Relaxed surfaces of ZrRh2 (Pnma)

Miller indices refer to the conventional cell with roughly a = 5.5 Å, b = 4.3 Å, c = 8.2 Å. A slab's termination, or an adsorbate's site, needn't be the most stable one. Unless it was free, the lattice is the bulk crystal's, which may come from another functional.

A (013) slab with OH added as an adsorbate (1 H, 1 O, 32 Rh and 16 Zr atoms), relaxed in r2SCAN with the first 24 atoms held:
50
Lattice="5.4925 0 0 0 15.2751 0 0 0 22.2244" pbc="T T F"
Zr 4.467 0.562 6.308
Zr 3.772 8.199 6.308
Rh 3.842 3.164 6.35
Rh 4.397 10.801 6.35
Rh 5.274 5.592 6.475
Rh 2.965 13.229 6.475
Rh 1.741 0.612 6.57
Zr 1.14 3.306 6.573
Rh 1.005 8.25 6.57
Zr 1.606 10.943 6.573
Rh 2.487 5.832 6.655
Rh 0.26 13.47 6.655
Rh 5.327 1.951 8.521
Rh 2.912 9.589 8.521
Zr 3.833 4.508 8.565
Rh 4.395 7.141 8.551
Zr 4.406 12.146 8.565
Rh 3.844 14.778 8.551
Rh 2.573 2.082 8.798
Rh 0.173 9.719 8.798
Rh 1.05 4.567 8.87
Zr 1.61 7.201 8.86
Rh 1.696 12.205 8.87
Zr 1.136 14.839 8.86
Rh 3.759 11.068 10.845
Zr 3.883 0.815 10.862
Rh 4.509 3.447 10.856
Rh 2.94 5.924 10.895
Zr 4.391 8.426 10.881
Rh 5.303 13.565 10.917
Zr 1.714 3.488 11.141
Rh 1.087 0.876 11.175
Rh 1.718 8.494 11.197
Zr 1.051 11.129 11.159
Rh 2.568 13.71 11.184
Rh 0.187 6.075 11.253
Rh 3.065 2.198 13.085
Rh 5.163 9.803 13.074
Zr 3.839 12.365 13.141
Rh 3.389 7.414 13.17
Rh 4.508 15.054 13.151
Rh 0.283 2.432 13.272
Zr 4.42 4.695 13.261
Rh 1.799 4.851 13.274
Rh 2.472 10.136 13.251
Rh 1.039 12.551 13.351
Zr 1.737 15.103 13.419
Zr 0.865 7.518 13.526
O 4.886 6.361 14.702
H 4.561 6.462 15.602

A (013) slab with OH added as an adsorbate (1 H, 1 O, 32 Rh and 16 Zr atoms), relaxed in r2SCAN with the first 24 atoms held:
50
Lattice="5.4925 0 0 0 15.2751 0 0 0 22.2244" pbc="T T F"
Zr 4.467 0.562 6.308
Zr 3.772 8.199 6.308
Rh 3.842 3.164 6.35
Rh 4.397 10.801 6.35
Rh 5.274 5.592 6.475
Rh 2.965 13.229 6.475
Rh 1.741 0.612 6.57
Zr 1.14 3.306 6.573
Rh 1.005 8.25 6.57
Zr 1.606 10.943 6.573
Rh 2.487 5.832 6.655
Rh 0.26 13.47 6.655
Rh 5.327 1.951 8.521
Rh 2.912 9.589 8.521
Zr 3.833 4.508 8.565
Rh 4.395 7.141 8.551
Zr 4.406 12.146 8.565
Rh 3.844 14.778 8.551
Rh 2.573 2.082 8.798
Rh 0.173 9.719 8.798
Rh 1.05 4.567 8.87
Zr 1.61 7.201 8.86
Rh 1.696 12.205 8.87
Zr 1.136 14.839 8.86
Rh 4.389 3.397 10.849
Rh 3.876 11.058 10.847
Zr 3.903 0.762 10.867
Rh 2.879 5.882 10.908
Zr 4.339 8.396 10.881
Rh 5.369 13.504 10.925
Zr 1.611 3.428 11.138
Zr 1.161 10.994 11.103
Rh 1.128 0.77 11.216
Rh 0.127 5.988 11.191
Rh 2.625 13.629 11.192
Rh 1.616 8.325 11.322
Rh 2.992 2.109 13.055
Zr 4.343 4.669 13.126
Rh 3.696 7.324 13.124
Rh 5.267 9.744 13.064
Zr 3.941 12.292 13.14
Rh 0.198 2.356 13.227
Rh 2.577 9.993 13.202
Rh 4.499 14.976 13.151
Rh 1.635 4.816 13.299
Rh 1.147 12.396 13.314
Zr 1.748 14.996 13.44
Zr 0.932 7.43 13.827
O 1.138 7.442 15.749
H 1.456 7.699 16.612

A (013) slab (32 Rh and 16 Zr atoms), relaxed in r2SCAN with the first 24 atoms held:
48
Lattice="5.4925 0 0 0 15.2751 0 0 0 22.2244" pbc="T T F"
Zr 4.467 0.562 6.308
Zr 3.772 8.199 6.308
Rh 3.842 3.164 6.35
Rh 4.397 10.801 6.35
Rh 5.274 5.592 6.475
Rh 2.965 13.229 6.475
Rh 1.741 0.612 6.57
Zr 1.14 3.306 6.573
Rh 1.005 8.25 6.57
Zr 1.606 10.943 6.573
Rh 2.487 5.832 6.655
Rh 0.26 13.47 6.655
Rh 5.327 1.951 8.521
Rh 2.912 9.589 8.521
Zr 3.833 4.508 8.565
Rh 4.395 7.141 8.551
Zr 4.406 12.146 8.565
Rh 3.844 14.778 8.551
Rh 2.573 2.082 8.798
Rh 0.173 9.719 8.798
Rh 1.05 4.567 8.87
Zr 1.61 7.201 8.86
Rh 1.696 12.205 8.87
Zr 1.136 14.839 8.86
Zr 3.886 0.789 10.867
Rh 4.426 3.428 10.855
Rh 2.908 5.909 10.927
Zr 4.347 8.43 10.865
Rh 3.806 11.067 10.856
Rh 5.325 13.547 10.924
Rh 1.099 0.839 11.187
Zr 1.645 3.474 11.152
Rh 0.157 6.035 11.206
Rh 1.639 8.48 11.181
Zr 1.094 11.115 11.155
Rh 2.586 13.675 11.203
Rh 2.994 2.146 13.067
Rh 5.238 9.784 13.071
Zr 4.338 4.684 13.152
Rh 3.748 7.374 13.157
Zr 3.893 12.316 13.153
Rh 4.486 15.011 13.158
Rh 0.205 2.398 13.252
Rh 2.53 10.035 13.253
Rh 1.636 4.816 13.369
Zr 1.022 7.417 13.421
Rh 1.101 12.457 13.37
Zr 1.719 15.053 13.425

A (013) slab (32 Rh and 16 Zr atoms), relaxed in HSE06+D4 with the first 24 atoms held:
48
Lattice="5.4925 0 0 0 15.2751 0 0 0 22.2244" pbc="T T F"
Zr 4.467 0.562 6.308
Zr 3.772 8.199 6.308
Rh 3.842 3.164 6.35
Rh 4.397 10.801 6.35
Rh 5.274 5.592 6.475
Rh 2.965 13.229 6.475
Rh 1.741 0.612 6.57
Zr 1.14 3.306 6.573
Rh 1.005 8.25 6.57
Zr 1.606 10.943 6.573
Rh 2.487 5.832 6.655
Rh 0.26 13.47 6.655
Rh 5.327 1.951 8.521
Rh 2.912 9.589 8.521
Zr 3.833 4.508 8.565
Rh 4.395 7.141 8.551
Zr 4.406 12.146 8.565
Rh 3.844 14.778 8.551
Rh 2.573 2.082 8.798
Rh 0.173 9.719 8.798
Rh 1.05 4.567 8.87
Zr 1.61 7.201 8.86
Rh 1.696 12.205 8.87
Zr 1.136 14.839 8.86
Zr 3.889 0.799 10.815
Rh 4.409 3.418 10.79
Zr 4.35 8.437 10.815
Rh 3.829 11.055 10.79
Rh 2.9 5.903 10.862
Rh 5.339 13.54 10.862
Rh 1.09 0.874 11.1
Zr 1.636 3.486 11.106
Rh 0.143 6.053 11.125
Rh 1.656 8.512 11.1
Zr 1.111 11.123 11.106
Rh 2.603 13.691 11.125
Rh 2.967 2.125 12.959
Zr 4.331 4.687 13.027
Rh 5.272 9.762 12.959
Zr 3.908 12.324 13.027
Rh 0.177 2.437 13.137
Rh 3.767 7.354 13.071
Rh 2.57 10.074 13.137
Rh 4.472 14.991 13.071
Rh 1.629 4.853 13.299
Zr 1.022 7.405 13.28
Rh 1.117 12.491 13.299
Zr 1.724 15.042 13.28

A (013) slab with OH added as an adsorbate (1 H, 1 O, 32 Rh and 16 Zr atoms), relaxed in HSE06+D4 with the first 24 atoms held:
50
Lattice="5.4925 0 0 0 15.2751 0 0 0 22.2244" pbc="T T F"
Zr 4.467 0.562 6.308
Zr 3.772 8.199 6.308
Rh 3.842 3.164 6.35
Rh 4.397 10.801 6.35
Rh 5.274 5.592 6.475
Rh 2.965 13.229 6.475
Rh 1.741 0.612 6.57
Zr 1.14 3.306 6.573
Rh 1.005 8.25 6.57
Zr 1.606 10.943 6.573
Rh 2.487 5.832 6.655
Rh 0.26 13.47 6.655
Rh 5.327 1.951 8.521
Rh 2.912 9.589 8.521
Zr 3.833 4.508 8.565
Rh 4.395 7.141 8.551
Zr 4.406 12.146 8.565
Rh 3.844 14.778 8.551
Rh 2.573 2.082 8.798
Rh 0.173 9.719 8.798
Rh 1.05 4.567 8.87
Zr 1.61 7.201 8.86
Rh 1.696 12.205 8.87
Zr 1.136 14.839 8.86
Zr 3.889 0.815 10.814
Rh 4.457 3.433 10.793
Rh 2.919 5.91 10.826
Zr 4.378 8.424 10.836
Rh 3.804 11.05 10.778
Rh 5.325 13.55 10.86
Rh 1.088 0.896 11.086
Zr 1.672 3.489 11.091
Rh 1.713 8.503 11.125
Zr 1.083 11.123 11.107
Rh 2.596 13.711 11.107
Rh 0.165 6.077 11.165
Rh 3.012 2.174 12.971
Rh 5.224 9.746 12.973
Zr 3.859 12.349 13.019
Rh 0.218 2.441 13.149
Zr 4.361 4.707 13.115
Rh 3.368 7.397 13.094
Rh 2.543 10.17 13.138
Rh 4.454 15.029 13.072
Rh 1.756 4.847 13.205
Rh 1.05 12.547 13.291
Zr 1.708 15.061 13.263
Zr 0.859 7.477 13.397
O 4.867 6.338 14.564
H 4.575 6.419 15.474
